Relaxed surfaces of NiPt2Sb2Sn (P63/mmc)

Miller indices refer to the conventional cell with roughly a = 4.1 Å, c = 16.0 Å. A slab's termination, or an adsorbate's site, needn't be the most stable one. Unless it was free, the lattice is the bulk crystal's, which may come from another functional.

A (10-10) slab (6 Ni, 12 Pt, 12 Sb and 6 Sn atoms), relaxed in r2SCAN:
36
Lattice="4.0872 0 0 0 16.0834 0 0 0 23.7191" pbc="T T F"
Sn 0 4.021 7.233
Sb 0 9.23 7.304
Sb 0 14.896 7.304
Pt 2.044 2.627 8.437
Pt 2.044 5.415 8.437
Pt 2.044 10.641 8.438
Pt 2.044 13.484 8.438
Ni 2.044 8.058 8.468
Ni 2.044 16.068 8.468
Sb 0 1.198 9.422
Sb 0 6.843 9.422
Sn 0 12.063 9.425
Sn 2.044 4.021 10.73
Sb 2.044 9.274 10.735
Sb 2.044 14.851 10.735
Pt 0 2.612 11.85
Pt 0 5.429 11.85
Ni 0 0 11.86
Ni 0 8.042 11.86
Pt 0 10.654 11.869
Pt 0 13.471 11.869
Sb 2.044 1.232 12.984
Sb 2.044 6.81 12.984
Sn 2.044 12.063 12.989
Sn 0 4.021 14.294
Sb 0 9.24 14.297
Sb 0 14.885 14.297
Ni 2.044 0.016 15.251
Pt 2.044 2.599 15.281
Pt 2.044 5.442 15.281
Ni 2.044 8.026 15.251
Pt 2.044 10.669 15.282
Pt 2.044 13.457 15.282
Sb 0 1.188 16.415
Sb 0 6.854 16.415
Sn 0 12.063 16.486

A (10-10) slab with H added as an adsorbate (1 H, 12 Ni, 24 Pt, 24 Sb and 12 Sn atoms), relaxed in r2SCAN with the first 48 atoms held:
73
Lattice="8.1745 0 0 0 16.0834 0 0 0 23.7191" pbc="T T F"
Sn 0 4.021 5.983
Sn 4.087 4.021 5.983
Sb 0 9.23 6.054
Sb 4.087 9.23 6.054
Sb 0 14.896 6.054
Sb 4.087 14.896 6.054
Pt 2.044 2.627 7.187
Pt 6.131 2.627 7.187
Pt 2.044 5.415 7.187
Pt 6.131 5.415 7.187
Ni 2.044 8.058 7.218
Ni 6.131 8.058 7.218
Pt 2.044 10.641 7.188
Pt 6.131 10.641 7.188
Pt 2.044 13.484 7.188
Pt 6.131 13.484 7.188
Ni 2.044 16.068 7.218
Ni 6.131 16.068 7.218
Sb 0 1.198 8.172
Sb 4.087 1.198 8.172
Sb 0 6.843 8.172
Sb 4.087 6.843 8.172
Sn 0 12.063 8.175
Sn 4.087 12.063 8.175
Sn 2.044 4.021 9.48
Sn 6.131 4.021 9.48
Sb 2.044 9.274 9.485
Sb 6.131 9.274 9.485
Sb 2.044 14.851 9.485
Sb 6.131 14.851 9.485
Ni 0 0 10.61
Ni 4.087 0 10.61
Pt 0 2.612 10.6
Pt 4.087 2.612 10.6
Pt 0 5.429 10.6
Pt 4.087 5.429 10.6
Ni 0 8.042 10.61
Ni 4.087 8.042 10.61
Pt 0 10.654 10.619
Pt 4.087 10.654 10.619
Pt 0 13.471 10.619
Pt 4.087 13.471 10.619
Sb 2.044 1.232 11.734
Sb 6.131 1.232 11.734
Sb 2.044 6.81 11.734
Sb 6.131 6.81 11.734
Sn 2.044 12.063 11.739
Sn 6.131 12.063 11.739
Sn 4.102 4.022 13.007
Sn 8.16 4.022 13.007
Sb 0.006 9.245 13.044
Sb 4.081 9.245 13.044
Sb 0.006 14.88 13.043
Sb 4.081 14.88 13.043
Ni 2.044 0.033 14.001
Ni 6.131 0 13.989
Pt 6.131 2.591 14.032
Pt 6.131 5.45 14.033
Ni 2.044 8.009 14.002
Ni 6.131 8.041 13.989
Pt 2.044 10.67 14.035
Pt 6.131 10.674 14.032
Pt 2.044 13.455 14.035
Pt 6.131 13.452 14.032
Pt 2.044 2.605 14.104
Pt 2.044 5.439 14.101
Sb 4.116 1.154 15.175
Sb 8.146 1.154 15.175
H 2.044 4.019 15.168
Sb 4.115 6.889 15.175
Sb 8.146 6.889 15.175
Sn 0 12.063 15.244
Sn 4.087 12.063 15.244

A (10-10) slab with H added as an adsorbate (1 H, 12 Ni, 24 Pt, 24 Sb and 12 Sn atoms), relaxed in r2SCAN with the first 48 atoms held:
73
Lattice="8.1745 0 0 0 16.0834 0 0 0 23.7191" pbc="T T F"
Sn 0 4.021 5.983
Sn 4.087 4.021 5.983
Sb 0 9.23 6.054
Sb 4.087 9.23 6.054
Sb 0 14.896 6.054
Sb 4.087 14.896 6.054
Pt 2.044 2.627 7.187
Pt 6.131 2.627 7.187
Pt 2.044 5.415 7.187
Pt 6.131 5.415 7.187
Ni 2.044 8.058 7.218
Ni 6.131 8.058 7.218
Pt 2.044 10.641 7.188
Pt 6.131 10.641 7.188
Pt 2.044 13.484 7.188
Pt 6.131 13.484 7.188
Ni 2.044 16.068 7.218
Ni 6.131 16.068 7.218
Sb 0 1.198 8.172
Sb 4.087 1.198 8.172
Sb 0 6.843 8.172
Sb 4.087 6.843 8.172
Sn 0 12.063 8.175
Sn 4.087 12.063 8.175
Sn 2.044 4.021 9.48
Sn 6.131 4.021 9.48
Sb 2.044 9.274 9.485
Sb 6.131 9.274 9.485
Sb 2.044 14.851 9.485
Sb 6.131 14.851 9.485
Ni 0 0 10.61
Ni 4.087 0 10.61
Pt 0 2.612 10.6
Pt 4.087 2.612 10.6
Pt 0 5.429 10.6
Pt 4.087 5.429 10.6
Ni 0 8.042 10.61
Ni 4.087 8.042 10.61
Pt 0 10.654 10.619
Pt 4.087 10.654 10.619
Pt 0 13.471 10.619
Pt 4.087 13.471 10.619
Sb 2.044 1.232 11.734
Sb 6.131 1.232 11.734
Sb 2.044 6.81 11.734
Sb 6.131 6.81 11.734
Sn 2.044 12.063 11.739
Sn 6.131 12.063 11.739
Sn 0.012 4.029 13.033
Sn 4.076 4.029 13.033
Sb 0.003 9.244 13.041
Sb 4.084 9.244 13.041
Sb 4.102 14.883 13.007
Sb 8.16 14.883 13.007
Ni 6.131 0.015 14.001
Pt 2.044 2.58 14.037
Pt 6.131 2.615 14.006
Pt 2.044 5.448 14.031
Pt 6.131 5.447 14.026
Ni 2.044 8.039 13.998
Ni 6.131 8.03 13.998
Pt 2.044 10.693 14.019
Pt 6.131 10.665 14.032
Pt 6.131 13.455 14.032
Ni 2.044 16.069 14.077
Pt 2.044 13.462 14.174
Sb 4.115 1.225 15.165
Sb 8.146 1.225 15.165
Sb 0 6.85 15.157
Sb 4.087 6.85 15.157
H 2.044 14.848 15.207
Sn 4.109 12.038 15.257
Sn 8.152 12.038 15.257

A (10-10) slab with H added as an adsorbate (1 H, 12 Ni, 24 Pt, 24 Sb and 12 Sn atoms), relaxed in r2SCAN with the first 48 atoms held:
73
Lattice="8.1745 0 0 0 16.0834 0 0 0 23.7191" pbc="T T F"
Sn 0 4.021 5.983
Sn 4.087 4.021 5.983
Sb 0 9.23 6.054
Sb 4.087 9.23 6.054
Sb 0 14.896 6.054
Sb 4.087 14.896 6.054
Pt 2.044 2.627 7.187
Pt 6.131 2.627 7.187
Pt 2.044 5.415 7.187
Pt 6.131 5.415 7.187
Ni 2.044 8.058 7.218
Ni 6.131 8.058 7.218
Pt 2.044 10.641 7.188
Pt 6.131 10.641 7.188
Pt 2.044 13.484 7.188
Pt 6.131 13.484 7.188
Ni 2.044 16.068 7.218
Ni 6.131 16.068 7.218
Sb 0 1.198 8.172
Sb 4.087 1.198 8.172
Sb 0 6.843 8.172
Sb 4.087 6.843 8.172
Sn 0 12.063 8.175
Sn 4.087 12.063 8.175
Sn 2.044 4.021 9.48
Sn 6.131 4.021 9.48
Sb 2.044 9.274 9.485
Sb 6.131 9.274 9.485
Sb 2.044 14.851 9.485
Sb 6.131 14.851 9.485
Ni 0 0 10.61
Ni 4.087 0 10.61
Pt 0 2.612 10.6
Pt 4.087 2.612 10.6
Pt 0 5.429 10.6
Pt 4.087 5.429 10.6
Ni 0 8.042 10.61
Ni 4.087 8.042 10.61
Pt 0 10.654 10.619
Pt 4.087 10.654 10.619
Pt 0 13.471 10.619
Pt 4.087 13.471 10.619
Sb 2.044 1.232 11.734
Sb 6.131 1.232 11.734
Sb 2.044 6.81 11.734
Sb 6.131 6.81 11.734
Sn 2.044 12.063 11.739
Sn 6.131 12.063 11.739
Sn 0 4.024 13.036
Sn 4.087 4.021 13.036
Sb 0 9.224 13.039
Sb 4.087 9.255 13.049
Sb 0 14.904 13.045
Sb 4.087 14.875 13.047
Ni 2.046 0.016 14.003
Ni 6.129 0.016 14.003
Pt 2.043 2.598 14.027
Pt 6.131 2.598 14.027
Pt 2.045 5.448 14.028
Pt 6.129 5.448 14.028
Ni 2.043 8.03 14.005
Ni 6.132 8.03 14.005
Pt 2.04 10.662 14.048
Pt 6.135 10.662 14.048
Pt 2.042 13.466 14.045
Pt 6.132 13.466 14.045
Sn 0 12.06 15.139
Sb 0 1.197 15.161
Sb 4.087 1.204 15.161
Sb 0 6.842 15.165
Sb 4.087 6.848 15.162
Sn 4.087 12.06 15.207
H 0 12.067 16.868

A (10-10) slab with S added as an adsorbate (12 Ni, 24 Pt, 1 S, 24 Sb and 12 Sn atoms), relaxed in r2SCAN with the first 48 atoms held:
73
Lattice="8.1745 0 0 0 16.0834 0 0 0 23.7191" pbc="T T F"
Sn 0 4.021 5.983
Sn 4.087 4.021 5.983
Sb 0 9.23 6.054
Sb 4.087 9.23 6.054
Sb 0 14.896 6.054
Sb 4.087 14.896 6.054
Pt 2.044 2.627 7.187
Pt 6.131 2.627 7.187
Pt 2.044 5.415 7.187
Pt 6.131 5.415 7.187
Ni 2.044 8.058 7.218
Ni 6.131 8.058 7.218
Pt 2.044 10.641 7.188
Pt 6.131 10.641 7.188
Pt 2.044 13.484 7.188
Pt 6.131 13.484 7.188
Ni 2.044 16.068 7.218
Ni 6.131 16.068 7.218
Sb 0 1.198 8.172
Sb 4.087 1.198 8.172
Sb 0 6.843 8.172
Sb 4.087 6.843 8.172
Sn 0 12.063 8.175
Sn 4.087 12.063 8.175
Sn 2.044 4.021 9.48
Sn 6.131 4.021 9.48
Sb 2.044 9.274 9.485
Sb 6.131 9.274 9.485
Sb 2.044 14.851 9.485
Sb 6.131 14.851 9.485
Ni 0 0 10.61
Ni 4.087 0 10.61
Pt 0 2.612 10.6
Pt 4.087 2.612 10.6
Pt 0 5.429 10.6
Pt 4.087 5.429 10.6
Ni 0 8.042 10.61
Ni 4.087 8.042 10.61
Pt 0 10.654 10.619
Pt 4.087 10.654 10.619
Pt 0 13.471 10.619
Pt 4.087 13.471 10.619
Sb 2.044 1.232 11.734
Sb 6.131 1.232 11.734
Sb 2.044 6.81 11.734
Sb 6.131 6.81 11.734
Sn 2.044 12.063 11.739
Sn 6.131 12.063 11.739
Sn 0.021 4.034 13.034
Sn 4.055 4.033 13.023
Sb 4.075 9.222 13.029
Sb 8.169 9.234 13.034
Sb 4.126 14.86 13.014
Sb 8.157 14.869 12.98
Ni 2.11 0.022 13.958
Ni 6.17 0.021 14.035
Pt 6.115 2.625 13.965
Pt 6.123 5.434 14.024
Pt 2.042 5.465 14.04
Ni 2.035 8.032 14.002
Ni 6.127 8.016 13.997
Pt 6.109 10.645 14.009
Pt 2.043 10.655 14.013
Pt 6.142 13.435 14.043
Pt 2.035 2.623 14.072
Pt 1.969 13.417 14.205
Sb 0.041 1.111 15.246
Sb 4.147 1.261 15.166
Sb 4.092 6.847 15.166
Sb 8.16 6.844 15.163
Sn 4.097 12.023 15.237
Sn 8.129 11.94 15.312
S 1.731 15.105 15.905

A (10-10) slab with S added as an adsorbate (12 Ni, 24 Pt, 1 S, 24 Sb and 12 Sn atoms), relaxed in r2SCAN with the first 48 atoms held:
73
Lattice="8.1745 0 0 0 16.0834 0 0 0 23.7191" pbc="T T F"
Sn 0 4.021 5.983
Sn 4.087 4.021 5.983
Sb 0 9.23 6.054
Sb 4.087 9.23 6.054
Sb 0 14.896 6.054
Sb 4.087 14.896 6.054
Pt 2.044 2.627 7.187
Pt 6.131 2.627 7.187
Pt 2.044 5.415 7.187
Pt 6.131 5.415 7.187
Ni 2.044 8.058 7.218
Ni 6.131 8.058 7.218
Pt 2.044 10.641 7.188
Pt 6.131 10.641 7.188
Pt 2.044 13.484 7.188
Pt 6.131 13.484 7.188
Ni 2.044 16.068 7.218
Ni 6.131 16.068 7.218
Sb 0 1.198 8.172
Sb 4.087 1.198 8.172
Sb 0 6.843 8.172
Sb 4.087 6.843 8.172
Sn 0 12.063 8.175
Sn 4.087 12.063 8.175
Sn 2.044 4.021 9.48
Sn 6.131 4.021 9.48
Sb 2.044 9.274 9.485
Sb 6.131 9.274 9.485
Sb 2.044 14.851 9.485
Sb 6.131 14.851 9.485
Ni 0 0 10.61
Ni 4.087 0 10.61
Pt 0 2.612 10.6
Pt 4.087 2.612 10.6
Pt 0 5.429 10.6
Pt 4.087 5.429 10.6
Ni 0 8.042 10.61
Ni 4.087 8.042 10.61
Pt 0 10.654 10.619
Pt 4.087 10.654 10.619
Pt 0 13.471 10.619
Pt 4.087 13.471 10.619
Sb 2.044 1.232 11.734
Sb 6.131 1.232 11.734
Sb 2.044 6.81 11.734
Sb 6.131 6.81 11.734
Sn 2.044 12.063 11.739
Sn 6.131 12.063 11.739
Sb 0 14.954 12.94
Sn 0 3.997 13.035
Sn 4.087 4.02 13.036
Sb 0 9.217 12.982
Sb 4.087 9.193 13.014
Sb 4.087 14.694 13.093
Pt 2.054 2.583 14.028
Pt 6.12 2.583 14.028
Pt 2.035 5.426 14.021
Pt 6.139 5.426 14.021
Ni 2.035 8 13.991
Ni 6.139 8 13.991
Ni 2.059 16.08 13.973
Ni 6.116 16.08 13.973
Pt 2.088 10.636 14.057
Pt 6.086 10.636 14.057
Pt 1.943 13.448 14.151
Pt 6.231 13.448 14.151
Sb 0 1.231 15.136
Sb 4.087 6.828 15.148
Sb 4.087 1.161 15.153
Sb 0 6.822 15.16
Sn 4.087 12.078 15.186
Sn 0 10.989 15.738
S 0 13.466 15.671

A (10-10) slab with S added as an adsorbate (12 Ni, 24 Pt, 1 S, 24 Sb and 12 Sn atoms), relaxed in r2SCAN with the first 48 atoms held:
73
Lattice="8.1745 0 0 0 16.0834 0 0 0 23.7191" pbc="T T F"
Sn 0 4.021 5.983
Sn 4.087 4.021 5.983
Sb 0 9.23 6.054
Sb 4.087 9.23 6.054
Sb 0 14.896 6.054
Sb 4.087 14.896 6.054
Pt 2.044 2.627 7.187
Pt 6.131 2.627 7.187
Pt 2.044 5.415 7.187
Pt 6.131 5.415 7.187
Ni 2.044 8.058 7.218
Ni 6.131 8.058 7.218
Pt 2.044 10.641 7.188
Pt 6.131 10.641 7.188
Pt 2.044 13.484 7.188
Pt 6.131 13.484 7.188
Ni 2.044 16.068 7.218
Ni 6.131 16.068 7.218
Sb 0 1.198 8.172
Sb 4.087 1.198 8.172
Sb 0 6.843 8.172
Sb 4.087 6.843 8.172
Sn 0 12.063 8.175
Sn 4.087 12.063 8.175
Sn 2.044 4.021 9.48
Sn 6.131 4.021 9.48
Sb 2.044 9.274 9.485
Sb 6.131 9.274 9.485
Sb 2.044 14.851 9.485
Sb 6.131 14.851 9.485
Ni 0 0 10.61
Ni 4.087 0 10.61
Pt 0 2.612 10.6
Pt 4.087 2.612 10.6
Pt 0 5.429 10.6
Pt 4.087 5.429 10.6
Ni 0 8.042 10.61
Ni 4.087 8.042 10.61
Pt 0 10.654 10.619
Pt 4.087 10.654 10.619
Pt 0 13.471 10.619
Pt 4.087 13.471 10.619
Sb 2.044 1.232 11.734
Sb 6.131 1.232 11.734
Sb 2.044 6.81 11.734
Sb 6.131 6.81 11.734
Sn 2.044 12.063 11.739
Sn 6.131 12.063 11.739
Sn 4.098 4.021 13.014
Sn 8.163 4.021 13.014
Sb 0.011 9.262 13.034
Sb 4.076 9.262 13.034
Sb 0.011 14.863 13.034
Sb 4.076 14.863 13.034
Ni 6.131 8.058 13.947
Ni 6.131 16.067 13.947
Pt 6.131 2.582 14.047
Pt 6.131 5.46 14.047
Ni 2.044 8.065 14.009
Pt 2.044 10.682 14.044
Pt 6.131 10.679 14.032
Pt 2.044 13.443 14.044
Pt 6.131 13.447 14.032
Ni 2.044 16.06 14.009
Pt 2.044 2.536 14.095
Pt 2.044 5.506 14.095
Sb 4.136 1.115 15.174
Sb 8.126 1.115 15.174
Sb 4.136 6.927 15.174
Sb 8.126 6.927 15.174
Sn -0.001 12.063 15.258
Sn 4.088 12.063 15.258
S 2.044 4.021 15.923

A (10-10) slab with S added as an adsorbate (12 Ni, 24 Pt, 1 S, 24 Sb and 12 Sn atoms), relaxed in r2SCAN with the first 48 atoms held:
73
Lattice="8.1745 0 0 0 16.0834 0 0 0 23.7191" pbc="T T F"
Sn 0 4.021 5.983
Sn 4.087 4.021 5.983
Sb 0 9.23 6.054
Sb 4.087 9.23 6.054
Sb 0 14.896 6.054
Sb 4.087 14.896 6.054
Pt 2.044 2.627 7.187
Pt 6.131 2.627 7.187
Pt 2.044 5.415 7.187
Pt 6.131 5.415 7.187
Ni 2.044 8.058 7.218
Ni 6.131 8.058 7.218
Pt 2.044 10.641 7.188
Pt 6.131 10.641 7.188
Pt 2.044 13.484 7.188
Pt 6.131 13.484 7.188
Ni 2.044 16.068 7.218
Ni 6.131 16.068 7.218
Sb 0 1.198 8.172
Sb 4.087 1.198 8.172
Sb 0 6.843 8.172
Sb 4.087 6.843 8.172
Sn 0 12.063 8.175
Sn 4.087 12.063 8.175
Sn 2.044 4.021 9.48
Sn 6.131 4.021 9.48
Sb 2.044 9.274 9.485
Sb 6.131 9.274 9.485
Sb 2.044 14.851 9.485
Sb 6.131 14.851 9.485
Ni 0 0 10.61
Ni 4.087 0 10.61
Pt 0 2.612 10.6
Pt 4.087 2.612 10.6
Pt 0 5.429 10.6
Pt 4.087 5.429 10.6
Ni 0 8.042 10.61
Ni 4.087 8.042 10.61
Pt 0 10.654 10.619
Pt 4.087 10.654 10.619
Pt 0 13.471 10.619
Pt 4.087 13.471 10.619
Sb 2.044 1.232 11.734
Sb 6.131 1.232 11.734
Sb 2.044 6.81 11.734
Sb 6.131 6.81 11.734
Sn 2.044 12.063 11.739
Sn 6.131 12.063 11.739
Sn 0 4.021 13.04
Sn 4.087 4.021 13.039
Sb 0 9.225 13.04
Sb 4.087 9.257 13.049
Sb 0 14.9 13.04
Sb 4.087 14.868 13.049
Ni 2.048 0.017 13.994
Ni 6.127 0.017 13.994
Pt 2.044 2.597 14.028
Pt 6.131 2.597 14.028
Pt 2.044 5.445 14.028
Pt 6.131 5.445 14.028
Ni 2.048 8.024 13.994
Ni 6.127 8.024 13.994
Pt 2.038 10.668 14.037
Pt 6.137 10.668 14.037
Pt 2.038 13.457 14.037
Pt 6.137 13.457 14.037
Sb 0 1.197 15.159
Sb 4.087 1.197 15.159
Sb 0 6.845 15.159
Sb 4.087 6.844 15.159
Sn 0 12.063 15.247
Sn 4.087 12.063 15.215
S 0 12.063 17.506
